Relaxed structures from a DFT study of these cases:
- interstitial Zn in CoSi2 (Fm-3m)
- Zn on Co's site in CoSi2 (Fm-3m)
- Zn on Si's site in CoSi2 (Fm-3m)

They can include metastable forms and reference structures, such as a clean host or a free molecule. Learned potentials proposed many of the starting structures, and made any amorphous part.

A periodic cell (Co64Si128Zn), relaxed in r2SCAN:
193
Lattice="0 10.632 10.632 10.632 0 10.632 10.632 10.632 0" pbc="T T T"
Co 7.974 7.974 0.004
Co 2.658 2.658 0.072
Si 1.226 1.226 1.226
Si 4.09 4.09 1.226
Si 6.654 6.654 1.332
Si 9.294 9.294 1.332
Co 2.658 0.072 2.658
Co 0.072 2.658 2.658
Zn 2.658 2.658 2.658
Co 5.244 2.658 2.658
Co 2.658 5.244 2.658
Si 6.648 3.989 3.989
Si 3.989 6.648 3.989
Si 9.304 6.644 3.981
Si 6.654 6.654 3.984
Si 6.644 9.304 3.981
Si 9.294 9.294 3.984
Si 11.959 9.3 3.989
Si 9.3 11.959 3.989
Si 4.09 1.226 4.09
Si 1.226 4.09 4.09
Si 4.09 4.09 4.09
Si 11.858 11.858 4.09
Co 2.658 2.658 5.244
Co 10.631 5.317 5.317
Co 7.974 7.974 5.312
Co 5.317 10.631 5.317
Co 5.357 5.357 5.357
Co 10.591 10.591 5.357
Si 3.989 3.989 6.648
Si 9.304 3.981 6.644
Si 9.305 6.643 6.643
Si 11.967 6.644 6.644
Si 3.981 9.304 6.644
Si 6.643 9.305 6.643
Si 6.644 11.967 6.644
Si 11.959 11.959 6.648
Si 14.621 11.959 6.648
Si 11.959 14.621 6.648
Si 6.654 1.332 6.654
Si 6.654 3.984 6.654
Si 1.332 6.654 6.654
Si 3.984 6.654 6.654
Si 6.666 6.666 6.666
Si 9.282 9.282 6.666
Si 11.964 9.294 6.654
Si 14.616 9.294 6.654
Si 9.294 11.964 6.654
Si 9.294 14.616 6.654
Co 7.974 0.004 7.974
Co 7.974 5.312 7.974
Co 0.004 7.974 7.974
Co 5.312 7.974 7.974
Co 10.636 7.974 7.974
Co 15.944 7.974 7.974
Co 7.974 10.636 7.974
Co 13.29 10.641 7.967
Co 10.641 13.29 7.967
Co 15.939 13.29 7.967
Co 7.974 15.944 7.974
Co 13.29 15.939 7.967
Si 9.294 1.332 9.294
Si 6.644 3.981 9.304
Si 9.294 3.984 9.294
Si 11.959 3.989 9.3
Si 3.981 6.644 9.304
Si 6.643 6.643 9.305
Si 9.282 6.666 9.282
Si 11.964 6.654 9.294
Si 14.616 6.654 9.294
Si 1.332 9.294 9.294
Si 3.984 9.294 9.294
Si 6.666 9.282 9.282
Si 9.305 9.305 9.305
Si 11.967 9.304 9.304
Si 14.613 9.304 9.304
Si 17.275 9.305 9.305
Si 3.989 11.959 9.3
Si 6.654 11.964 9.294
Si 9.304 11.967 9.304
Si 11.961 11.961 9.31
Si 14.619 11.961 9.31
Si 17.276 11.967 9.304
Si 6.654 14.616 9.294
Si 9.304 14.613 9.304
Si 11.961 14.619 9.31
Si 14.619 14.619 9.31
Si 9.305 17.275 9.305
Si 11.967 17.276 9.304
Co 5.317 5.317 10.631
Co 10.591 5.357 10.591
Co 7.974 7.974 10.636
Co 13.29 7.967 10.641
Co 5.357 10.591 10.591
Co 10.631 10.631 10.631
Co 15.949 10.631 10.631
Co 7.967 13.29 10.641
Co 13.29 13.29 10.635
Co 18.612 13.29 10.641
Co 10.631 15.949 10.631
Co 13.29 18.612 10.641
Si 11.858 4.09 11.858
Si 4.09 11.858 11.858
Si 9.3 3.989 11.959
Si 6.644 6.644 11.967
Si 11.959 6.648 11.959
Si 14.621 6.648 11.959
Si 9.294 6.654 11.964
Si 3.989 9.3 11.959
Si 6.654 9.294 11.964
Si 9.304 9.304 11.967
Si 11.961 9.31 11.961
Si 14.619 9.31 11.961
Si 17.276 9.304 11.967
Si 6.648 11.959 11.959
Si 9.31 11.961 11.961
Si 11.959 11.959 11.959
Si 14.621 11.959 11.959
Si 17.27 11.961 11.961
Si 19.932 11.959 11.959
Si 6.648 14.621 11.959
Si 9.31 14.619 11.961
Si 11.959 14.621 11.959
Si 14.621 14.621 11.959
Si 17.27 14.619 11.961
Si 9.304 17.276 11.967
Si 11.961 17.27 11.961
Si 14.619 17.27 11.961
Si 11.959 19.932 11.959
Co 10.641 7.967 13.29
Co 15.939 7.967 13.29
Co 7.967 10.641 13.29
Co 13.29 10.635 13.29
Co 18.612 10.641 13.29
Co 10.635 13.29 13.29
Co 15.945 13.29 13.29
Co 7.967 15.939 13.29
Co 13.29 15.945 13.29
Co 18.612 15.939 13.29
Co 10.641 18.612 13.29
Co 15.939 18.612 13.29
Si 11.959 6.648 14.621
Si 9.294 6.654 14.616
Si 6.654 9.294 14.616
Si 9.304 9.304 14.613
Si 11.961 9.31 14.619
Si 14.619 9.31 14.619
Si 6.648 11.959 14.621
Si 9.31 11.961 14.619
Si 11.959 11.959 14.621
Si 14.621 11.959 14.621
Si 17.27 11.961 14.619
Si 9.31 14.619 14.619
Si 11.959 14.621 14.621
Si 14.621 14.621 14.621
Si 17.27 14.619 14.619
Si 19.932 14.621 14.621
Si 11.961 17.27 14.619
Si 14.619 17.27 14.619
Si 17.276 17.276 14.613
Si 14.621 19.932 14.621
Co 7.974 7.974 15.944
Co 13.29 7.967 15.939
Co 10.631 10.631 15.949
Co 7.967 13.29 15.939
Co 13.29 13.29 15.945
Co 18.612 13.29 15.939
Co 15.949 15.949 15.949
Co 13.29 18.612 15.939
Co 21.223 15.988 15.988
Co 15.988 21.223 15.988
Si 9.305 9.305 17.275
Si 11.967 9.304 17.276
Si 9.304 11.967 17.276
Si 11.961 11.961 17.27
Si 14.619 11.961 17.27
Si 11.961 14.619 17.27
Si 14.619 14.619 17.27
Si 17.276 14.613 17.276
Si 14.613 17.276 17.276
Si 17.275 17.275 17.275
Si 19.914 17.298 17.298
Si 17.298 19.914 17.298
Co 13.29 10.641 18.612
Co 10.641 13.29 18.612
Co 15.939 13.29 18.612
Co 13.29 15.939 18.612
Si 11.959 11.959 19.932
Si 14.621 14.621 19.932
Si 17.298 17.298 19.914
Si 19.914 19.914 19.914
Co 15.988 15.988 21.223
Co 21.223 21.223 21.223

A periodic cell (Co63Si128Zn), relaxed in r2SCAN:
192
Lattice="0 10.632 10.632 10.632 0 10.632 10.632 10.632 0" pbc="T T T"
Zn 0 0 0
Co 2.658 2.658 0
Co 5.316 5.316 0
Co 7.974 7.974 0
Si 3.991 3.991 1.33
Si 6.641 6.641 1.33
Si 1.407 1.407 1.407
Si 9.225 9.225 1.407
Co 2.658 0 2.658
Co 0 2.658 2.658
Co 5.318 2.66 2.66
Co 2.66 5.318 2.66
Co 7.972 5.314 2.66
Co 5.314 7.972 2.66
Co 10.632 7.974 2.658
Co 7.974 10.632 2.658
Si 3.991 1.33 3.991
Si 1.33 3.991 3.991
Si 3.988 3.988 3.988
Si 6.644 3.987 3.987
Si 3.987 6.644 3.987
Si 6.644 6.644 3.988
Si 9.302 6.641 3.991
Si 6.641 9.302 3.991
Si 9.301 9.301 4.009
Si 11.963 9.301 4.009
Si 9.301 11.963 4.009
Si 11.963 11.963 4.009
Co 5.316 0 5.316
Co 2.66 2.66 5.318
Co 7.972 2.66 5.314
Co 0 5.316 5.316
Co 5.316 5.316 5.316
Co 10.632 5.316 5.316
Co 2.66 7.972 5.314
Co 7.972 7.972 5.318
Co 13.292 7.972 5.318
Co 5.316 10.632 5.316
Co 10.632 10.632 5.32
Co 7.972 13.292 5.318
Si 6.641 1.33 6.641
Si 3.987 3.987 6.644
Si 6.644 3.988 6.644
Si 9.302 3.991 6.641
Si 1.33 6.641 6.641
Si 3.988 6.644 6.644
Si 6.644 6.644 6.644
Si 9.304 6.646 6.646
Si 11.96 6.646 6.646
Si 3.991 9.302 6.641
Si 6.646 9.304 6.646
Si 9.301 9.301 6.649
Si 11.962 9.301 6.649
Si 14.618 9.304 6.646
Si 6.646 11.96 6.646
Si 9.301 11.962 6.649
Si 11.962 11.962 6.649
Si 14.618 11.96 6.646
Si 9.304 14.618 6.646
Si 11.96 14.618 6.646
Co 7.974 0 7.974
Co 5.314 2.66 7.972
Co 10.632 2.658 7.974
Co 2.66 5.314 7.972
Co 7.972 5.318 7.972
Co 13.292 5.318 7.972
Co 0 7.974 7.974
Co 5.318 7.972 7.972
Co 10.632 7.975 7.975
Co 15.946 7.972 7.972
Co 2.658 10.632 7.974
Co 7.975 10.632 7.975
Co 13.289 10.632 7.975
Co 5.318 13.292 7.972
Co 10.632 13.289 7.975
Co 7.972 15.946 7.972
Si 9.225 1.407 9.225
Si 1.407 9.225 9.225
Si 6.641 3.991 9.302
Si 9.301 4.009 9.301
Si 11.963 4.009 9.301
Si 3.991 6.641 9.302
Si 6.646 6.646 9.304
Si 9.301 6.649 9.301
Si 11.962 6.649 9.301
Si 14.618 6.646 9.304
Si 4.009 9.301 9.301
Si 6.649 9.301 9.301
Si 9.303 9.303 9.303
Si 11.96 9.303 9.303
Si 14.614 9.301 9.301
Si 17.255 9.301 9.301
Si 4.009 11.963 9.301
Si 6.649 11.962 9.301
Si 9.303 11.96 9.303
Si 11.96 11.96 9.303
Si 14.614 11.962 9.301
Si 17.255 11.963 9.301
Si 6.646 14.618 9.304
Si 9.301 14.614 9.301
Si 11.962 14.614 9.301
Si 14.618 14.618 9.304
Si 9.301 17.255 9.301
Si 11.963 17.255 9.301
Co 7.974 2.658 10.632
Co 5.316 5.316 10.632
Co 10.632 5.32 10.632
Co 2.658 7.974 10.632
Co 7.975 7.975 10.632
Co 13.289 7.975 10.632
Co 5.32 10.632 10.632
Co 10.632 10.632 10.632
Co 15.944 10.632 10.632
Co 7.975 13.289 10.632
Co 13.289 13.289 10.632
Co 10.632 15.944 10.632
Si 9.301 4.009 11.963
Si 11.963 4.009 11.963
Si 6.646 6.646 11.96
Si 9.301 6.649 11.962
Si 11.962 6.649 11.962
Si 14.618 6.646 11.96
Si 4.009 9.301 11.963
Si 6.649 9.301 11.962
Si 9.303 9.303 11.96
Si 11.96 9.303 11.96
Si 14.614 9.301 11.962
Si 17.255 9.301 11.963
Si 4.009 11.963 11.963
Si 6.649 11.962 11.962
Si 9.303 11.96 11.96
Si 11.96 11.96 11.96
Si 14.614 11.962 11.962
Si 17.255 11.963 11.963
Si 19.857 12.039 12.039
Si 6.646 14.618 11.96
Si 9.301 14.614 11.962
Si 11.962 14.614 11.962
Si 14.618 14.618 11.96
Si 17.273 14.623 11.962
Si 9.301 17.255 11.963
Si 11.963 17.255 11.963
Si 14.623 17.273 11.962
Si 12.039 19.857 12.039
Co 7.972 5.318 13.292
Co 5.318 7.972 13.292
Co 10.632 7.975 13.289
Co 7.975 10.632 13.289
Co 13.289 10.632 13.289
Co 10.632 13.289 13.289
Co 15.946 13.292 13.292
Co 13.292 15.946 13.292
Si 9.304 6.646 14.618
Si 11.96 6.646 14.618
Si 6.646 9.304 14.618
Si 9.301 9.301 14.614
Si 11.962 9.301 14.614
Si 14.618 9.304 14.618
Si 6.646 11.96 14.618
Si 9.301 11.962 14.614
Si 11.962 11.962 14.614
Si 14.618 11.96 14.618
Si 17.273 11.962 14.623
Si 9.304 14.618 14.618
Si 11.96 14.618 14.618
Si 14.619 14.619 14.619
Si 17.276 14.62 14.62
Si 19.934 14.623 14.623
Si 11.962 17.273 14.623
Si 14.62 17.276 14.62
Si 17.276 17.276 14.619
Si 14.623 19.934 14.623
Co 7.972 7.972 15.946
Co 10.632 10.632 15.944
Co 13.292 13.292 15.946
Co 15.948 15.948 15.948
Si 9.301 9.301 17.255
Si 11.963 9.301 17.255
Si 9.301 11.963 17.255
Si 11.963 11.963 17.255
Si 14.623 11.962 17.273
Si 11.962 14.623 17.273
Si 14.62 14.62 17.276
Si 17.276 14.619 17.276
Si 14.619 17.276 17.276
Si 17.276 17.276 17.276
Si 19.934 17.273 17.273
Si 17.273 19.934 17.273
Si 12.039 12.039 19.857
Si 14.623 14.623 19.934
Si 17.273 17.273 19.934
Si 19.857 19.857 19.857

A periodic cell (Co64Si127Zn), relaxed in r2SCAN:
192
Lattice="0 10.632 10.632 10.632 0 10.632 10.632 10.632 0" pbc="T T T"
Co 5.319 5.319 -0.001
Co 7.971 7.971 -0.001
Zn 1.329 1.329 1.329
Si 3.994 3.994 1.334
Si 6.645 6.645 1.33
Si 9.296 9.296 1.334
Co 5.321 2.664 2.664
Co 2.664 5.321 2.664
Co 7.974 5.316 2.658
Co 5.316 7.974 2.658
Co 10.626 7.969 2.664
Co 7.969 10.626 2.664
Si 3.994 1.334 3.994
Si 1.334 3.994 3.994
Si 3.992 3.992 3.992
Si 6.648 3.99 3.99
Si 3.99 6.648 3.99
Si 6.645 6.645 3.986
Si 9.3 6.642 3.99
Si 6.642 9.3 3.99
Si 9.298 9.298 3.992
Si 11.956 9.296 3.994
Si 9.296 11.956 3.994
Si 11.961 11.961 4
Co 5.319 -0.001 5.319
Co 2.664 2.664 5.321
Co 7.974 2.658 5.316
Co -0.001 5.319 5.319
Co 5.318 5.318 5.318
Co 10.632 5.316 5.316
Co 2.658 7.974 5.316
Co 7.971 7.971 5.318
Co 13.291 7.971 5.319
Co 5.316 10.632 5.316
Co 10.626 10.626 5.321
Co 7.971 13.291 5.319
Si 6.645 1.33 6.645
Si 3.99 3.99 6.648
Si 6.645 3.986 6.645
Si 9.3 3.99 6.642
Si 1.33 6.645 6.645
Si 3.986 6.645 6.645
Si 6.645 6.645 6.645
Si 9.304 6.645 6.645
Si 11.96 6.645 6.645
Si 3.99 9.3 6.642
Si 6.645 9.304 6.645
Si 9.3 9.3 6.648
Si 11.961 9.301 6.646
Si 14.619 9.303 6.648
Si 6.645 11.96 6.645
Si 9.301 11.961 6.646
Si 11.961 11.961 6.642
Si 14.621 11.961 6.646
Si 9.303 14.619 6.648
Si 11.961 14.621 6.646
Co 7.971 -0.001 7.971
Co 5.316 2.658 7.974
Co 10.626 2.664 7.969
Co 2.658 5.316 7.974
Co 7.971 5.318 7.971
Co 13.291 5.319 7.971
Co -0.001 7.971 7.971
Co 5.318 7.971 7.971
Co 10.632 7.974 7.974
Co 15.948 7.974 7.974
Co 2.664 10.626 7.969
Co 7.974 10.632 7.974
Co 13.289 10.633 7.973
Co 5.319 13.291 7.971
Co 10.633 13.289 7.973
Co 7.974 15.948 7.974
Si 9.296 1.334 9.296
Si 6.642 3.99 9.3
Si 9.298 3.992 9.298
Si 11.956 3.994 9.296
Si 3.99 6.642 9.3
Si 6.645 6.645 9.304
Si 9.3 6.648 9.3
Si 11.961 6.646 9.301
Si 14.619 6.648 9.303
Si 1.334 9.296 9.296
Si 3.992 9.298 9.298
Si 6.648 9.3 9.3
Si 9.303 9.303 9.303
Si 11.961 9.303 9.303
Si 14.618 9.304 9.304
Si 17.274 9.303 9.303
Si 3.994 11.956 9.296
Si 6.646 11.961 9.301
Si 9.303 11.961 9.303
Si 11.961 11.961 9.303
Si 14.619 11.961 9.303
Si 17.276 11.961 9.301
Si 6.648 14.619 9.303
Si 9.304 14.618 9.304
Si 11.961 14.619 9.303
Si 14.619 14.619 9.303
Si 9.303 17.274 9.303
Si 11.961 17.276 9.301
Co 7.969 2.664 10.626
Co 5.316 5.316 10.632
Co 10.626 5.321 10.626
Co 2.664 7.969 10.626
Co 7.974 7.974 10.632
Co 13.289 7.973 10.633
Co 5.321 10.626 10.626
Co 10.632 10.632 10.632
Co 15.949 10.633 10.633
Co 7.973 13.289 10.633
Co 13.29 13.29 10.632
Co 10.633 15.949 10.633
Si 9.296 3.994 11.956
Si 11.961 4 11.961
Si 6.645 6.645 11.96
Si 9.301 6.646 11.961
Si 11.961 6.642 11.961
Si 14.621 6.646 11.961
Si 3.994 9.296 11.956
Si 6.646 9.301 11.961
Si 9.303 9.303 11.961
Si 11.961 9.303 11.961
Si 14.619 9.303 11.961
Si 17.276 9.301 11.961
Si 4 11.961 11.961
Si 6.642 11.961 11.961
Si 9.303 11.961 11.961
Si 11.961 11.961 11.961
Si 14.619 11.961 11.961
Si 17.28 11.961 11.961
Si 19.922 11.961 11.961
Si 6.646 14.621 11.961
Si 9.303 14.619 11.961
Si 11.961 14.619 11.961
Si 14.619 14.619 11.961
Si 17.276 14.621 11.961
Si 9.301 17.276 11.961
Si 11.961 17.28 11.961
Si 14.621 17.276 11.961
Si 11.961 19.922 11.961
Co 7.971 5.319 13.291
Co 5.319 7.971 13.291
Co 10.633 7.973 13.289
Co 7.973 10.633 13.289
Co 13.29 10.632 13.29
Co 10.632 13.29 13.29
Co 15.949 13.289 13.289
Co 21.224 13.33 13.33
Co 13.289 15.949 13.289
Co 13.33 21.224 13.33
Si 9.303 6.648 14.619
Si 11.961 6.646 14.621
Si 6.648 9.303 14.619
Si 9.304 9.304 14.618
Si 11.961 9.303 14.619
Si 14.619 9.303 14.619
Si 6.646 11.961 14.621
Si 9.303 11.961 14.619
Si 11.961 11.961 14.619
Si 14.619 11.961 14.619
Si 17.276 11.961 14.621
Si 9.303 14.619 14.619
Si 11.961 14.619 14.619
Si 14.618 14.618 14.618
Si 17.274 14.619 14.619
Si 19.921 14.633 14.633
Si 11.961 17.276 14.621
Si 14.619 17.274 14.619
Si 17.277 17.277 14.62
Si 14.633 19.921 14.633
Co 7.974 7.974 15.948
Co 10.633 10.633 15.949
Co 13.289 13.289 15.949
Co 15.948 15.948 15.948
Si 9.303 9.303 17.274
Si 11.961 9.301 17.276
Si 9.301 11.961 17.276
Si 11.961 11.961 17.28
Si 14.621 11.961 17.276
Si 11.961 14.621 17.276
Si 14.619 14.619 17.274
Si 17.277 14.62 17.277
Si 14.62 17.277 17.277
Si 17.277 17.277 17.277
Si 19.934 17.277 17.277
Si 17.277 19.934 17.277
Si 11.961 11.961 19.922
Si 14.633 14.633 19.921
Si 17.277 17.277 19.934
Si 19.921 19.921 19.921
Co 13.33 13.33 21.224
Co 21.224 21.224 21.224
